Relaxed surfaces of Y2S3 (C2/m)

Miller indices refer to the conventional cell with roughly a = 20.3 Å, b = 4.0 Å, c = 23.2 Å, beta = 122.1°. A slab's termination, or an adsorbate's site, needn't be the most stable one. Unless it was free, the lattice is the bulk crystal's, which may come from another functional.

A (10-1) slab (36 S and 24 Y atoms), relaxed in r2SCAN:
60
Lattice="3.9502 0 0 0 21.1536 0 0 0 35.2965" pbc="T T F"
S 0 5.067 7.675
Y 1.975 3.473 8.393
S 0 1.469 8.469
Y 1.975 20.841 9.368
S 0 19.136 9.696
S 1.975 8.157 9.942
Y 0 6.382 10.008
S 1.975 4.55 10.768
S 0 14.331 11.011
Y 1.975 12.754 11.704
S 1.975 0.085 11.948
S 0 10.781 12.034
Y 1.975 8.96 12.444
Y 0 19.387 12.381
S 0 6.92 12.941
S 1.975 17.524 12.912
Y 0 15.642 13.382
Y 1.975 4.886 13.466
S 0 3.057 13.815
S 1.975 13.872 14.047
Y 1.975 1.178 14.426
S 0 20.564 14.923
S 1.975 9.308 15.157
Y 0 7.464 15.816
S 1.975 5.695 15.946
S 0 16.032 16.128
Y 1.975 14.266 16.736
S 1.975 1.598 17.094
S 0 12.379 17.182
Y 1.975 10.499 17.617
Y 0 20.975 17.679
S 1.975 19.095 18.115
S 0 8.722 18.202
Y 0 17.208 18.561
S 1.975 15.442 19.169
S 0 4.625 19.35
Y 1.975 2.857 19.481
S 0 1.012 20.139
S 1.975 10.91 20.373
Y 0 9.142 20.87
S 0 17.602 21.249
S 1.975 7.264 21.482
Y 0 5.434 21.831
Y 1.975 15.832 21.915
S 1.975 3.401 22.356
S 0 13.95 22.384
Y 0 1.36 22.853
Y 1.975 12.087 22.915
S 0 10.235 23.349
S 1.975 20.693 23.263
Y 0 18.72 23.593
S 1.975 17.143 24.285
S 0 5.771 24.528
Y 1.975 3.938 25.289
S 0 2.163 25.355
S 1.975 12.338 25.601
Y 0 10.633 25.928
S 1.975 8.851 26.827
Y 0 6.847 26.903
S 1.975 5.253 27.622

A (10-2) slab (36 S and 24 Y atoms), relaxed in r2SCAN with the first 24 atoms held:
60
Lattice="3.9502 0 0 0 34.0316 0 0 0 27.4593" pbc="T T F"
Y 0 10.034 11.422
S 0 1.538 11.475
Y 0 27.161 11.589
S 1.975 11.817 11.957
Y 1.975 3.375 12.11
S 1.975 28.878 12.328
S 0 22.467 12.533
S 0 5.169 12.65
Y 0 30.788 12.813
S 1.975 32.564 13.324
S 1.975 16.369 13.489
Y 1.975 23.965 13.485
Y 0 18.264 13.974
S 0 25.859 13.97
S 0 9.665 14.135
Y 1.975 11.441 14.646
S 1.975 3.028 14.809
S 1.975 19.761 14.926
S 0 13.35 15.131
Y 0 4.821 15.35
S 0 30.412 15.502
Y 1.975 15.067 15.87
S 1.975 6.659 15.984
Y 1.975 32.194 16.037
S 0 24.536 7.667
S 1.975 17.917 8.289
Y 1.975 26.212 8.33
Y 0 19.515 8.927
S 0 11.3 8.98
S 0 27.872 9.056
S 1.975 21.496 9.209
Y 1.975 12.913 9.611
S 1.975 4.651 9.67
S 0 14.859 10.028
Y 0 23.202 9.976
Y 0 6.265 10.307
S 0 32.027 10.367
S 1.975 8.211 10.742
Y 1.975 16.668 10.731
S 1.975 25.183 10.852
Y 1.975 33.643 10.973
S 0 18.485 11.305
S 1.975 23.744 16.154
Y 0 8.586 16.487
S 0 17.045 16.608
Y 0 25.56 16.728
S 0 34.018 16.717
S 1.975 10.202 17.092
Y 1.975 1.932 17.152
S 1.975 27.369 17.432
Y 1.975 19.027 17.483
S 0 3.545 17.789
Y 0 29.315 17.848
S 0 20.732 18.25
S 1.975 14.356 18.403
Y 1.975 22.713 18.532
S 1.975 30.929 18.48
Y 0 16.016 19.13
S 0 24.312 19.17
S 1.975 17.693 19.792

A (20-3) slab (36 S and 24 Y atoms), relaxed in r2SCAN with the first 25 atoms held:
60
Lattice="3.9502 0 0 1.9751 26.4864 0 0 0 29.8145" pbc="T T F"
Y 3.95 11.961 12.052
S 1.975 13.8 12.395
Y 3.95 15.769 12.447
S 1.975 17.614 12.554
S 1.975 22.326 13.011
Y 3.95 24.195 13.143
S 1.975 26.127 13.356
Y 1.975 1.571 13.591
S 3.95 3.449 13.656
S 3.95 7.592 14.008
Y 1.975 9.262 14.607
S 3.95 11.216 14.662
S 3.95 15.995 15.152
Y 1.975 17.852 15.281
S 3.95 19.778 15.473
Y 1.975 21.705 15.665
S 3.95 23.562 15.794
S 1.975 1.854 16.285
Y 3.95 3.809 16.34
S 1.975 5.479 16.939
S 1.975 9.622 17.291
Y 3.95 11.499 17.356
S 1.975 13.43 17.59
Y 3.95 15.362 17.804
S 1.975 17.231 17.936
S 1.975 22.783 7.598
S 1.975 26.48 7.657
Y 3.95 24.498 7.893
S 3.95 3.631 8.24
Y 1.975 1.906 8.288
S 3.95 8.531 8.824
Y 1.975 10.308 9.087
S 3.95 12.093 9.429
S 3.95 16.445 9.785
Y 1.975 18.151 10.019
S 3.95 20.157 9.972
Y 1.975 22.074 10.218
S 3.95 23.981 10.444
S 1.975 2.071 10.899
Y 3.95 3.961 10.922
S 1.975 5.9 11.057
Y 3.95 7.746 11.367
S 1.975 9.868 11.778
S 1.975 21.861 18.353
Y 3.95 23.742 18.584
S 1.975 25.701 18.592
Y 1.975 1.08 18.885
S 3.95 3.177 19.165
Y 1.975 5.335 19.595
Y 1.975 9.179 19.839
S 3.95 7.158 19.979
S 3.95 10.869 20.054
S 3.95 15.63 20.524
Y 1.975 17.351 20.541
Y 1.975 21.279 20.899
S 3.95 19.289 21.138
S 3.95 22.995 21.182
S 1.975 0.951 21.51
Y 3.95 2.736 21.846
S 1.975 4.513 22.135

A (40-5) slab (54 S and 36 Y atoms), relaxed in r2SCAN with the first 60 atoms held:
90
Lattice="3.9502 0 0 1.9751 46.8692 0 0 0 32.2666" pbc="T T F"
S 3.95 4.314 11.89
Y 1.975 2.451 12.126
S 3.95 0.507 12.204
Y 3.95 45.435 12.302
S 1.975 43.569 12.471
S 1.975 38.844 12.774
Y 3.95 37.006 12.964
S 1.975 27.119 13.152
Y 3.95 28.988 13.196
S 1.975 31.087 13.19
Y 3.95 33.185 13.184
S 1.975 35.054 13.227
Y 3.95 25.167 13.415
S 1.975 23.329 13.605
S 1.975 18.604 13.908
Y 3.95 16.738 14.077
S 1.975 14.797 14.175
Y 3.95 12.853 14.253
Y 3.95 5.099 14.481
S 1.975 10.989 14.489
S 1.975 3.161 14.74
S 1.975 6.844 14.805
S 3.95 45.235 15.021
Y 1.975 43.382 15.19
S 3.95 41.449 15.309
Y 1.975 39.516 15.428
S 3.95 37.662 15.598
S 3.95 29.184 15.814
S 3.95 32.867 15.879
S 3.95 25.039 16.129
Y 1.975 30.929 16.137
S 3.95 21.231 16.443
Y 1.975 23.175 16.366
Y 1.975 19.29 16.542
S 3.95 17.424 16.711
S 3.95 12.7 17.014
Y 1.975 10.862 17.203
S 3.95 0.974 17.391
Y 1.975 2.843 17.435
S 3.95 4.942 17.429
Y 1.975 7.04 17.423
S 3.95 8.909 17.467
Y 3.95 45.891 17.655
S 1.975 44.053 17.845
S 1.975 39.328 18.148
Y 3.95 37.462 18.317
S 1.975 35.521 18.415
Y 3.95 33.577 18.493
Y 3.95 25.824 18.721
S 1.975 31.714 18.729
S 1.975 23.885 18.979
S 1.975 27.568 19.045
S 1.975 19.09 19.26
Y 3.95 17.237 19.43
S 1.975 15.304 19.549
Y 3.95 13.371 19.668
S 1.975 11.518 19.838
S 1.975 3.039 20.054
S 1.975 6.722 20.119
Y 3.95 4.784 20.377
S 1.975 30.39 7.626
S 1.975 26.681 7.69
Y 3.95 28.68 7.989
S 1.975 23.002 8.16
Y 3.95 24.747 8.201
Y 1.975 31.224 10.19
S 3.95 29.265 10.519
S 3.95 32.963 10.54
Y 1.975 22.646 10.85
S 3.95 24.549 10.795
S 3.95 20.707 10.923
S 3.95 17.008 11.334
Y 1.975 18.742 11.324
Y 1.975 31.69 21.316
S 3.95 33.4 21.265
S 3.95 25.673 21.619
S 3.95 21.688 21.746
Y 1.975 23.543 21.689
Y 1.975 27.858 21.691
Y 1.975 19.667 21.782
S 3.95 29.723 21.774
S 3.95 17.989 22.08
Y 1.975 11.321 22.427
S 3.95 13.058 22.401
Y 1.975 7.343 22.635
S 3.95 9.359 22.926
S 3.95 5.625 22.964
S 1.975 23.851 24.31
Y 3.95 25.672 24.338
S 1.975 27.467 24.33
